Relaxed structures from a DFT study of gaseous ReCl2; name: rhenium dichloride

They can include metastable forms and fragments. An ion may have rearranged or come apart. Learned potentials proposed many of the starting structures.

The neutral form of ReCl2 (2 Cl and 1 Re atoms, sextet), relaxed in ωB97X-D3(BJ):
3
pbc="F F F"
Re 0 0 0
Cl -1.201 -1.849 -0.61
Cl 1.201 1.849 0.61

The cation of ReCl2 (2 Cl and 1 Re atoms, charge +1, quintet), relaxed in ωB97X-D3(BJ):
3
pbc="F F F"
Re -0.247 -0.062 0.676
Cl -0.865 -1.471 -0.836
Cl 1.112 1.533 0.16

The anion of ReCl2 (2 Cl and 1 Re atoms, charge -1, quintet), relaxed in ωB97X-D3(BJ):
3
pbc="F F F"
Re 0.001 0.001 -0.006
Cl -1.205 -1.909 -0.565
Cl 1.204 1.907 0.571
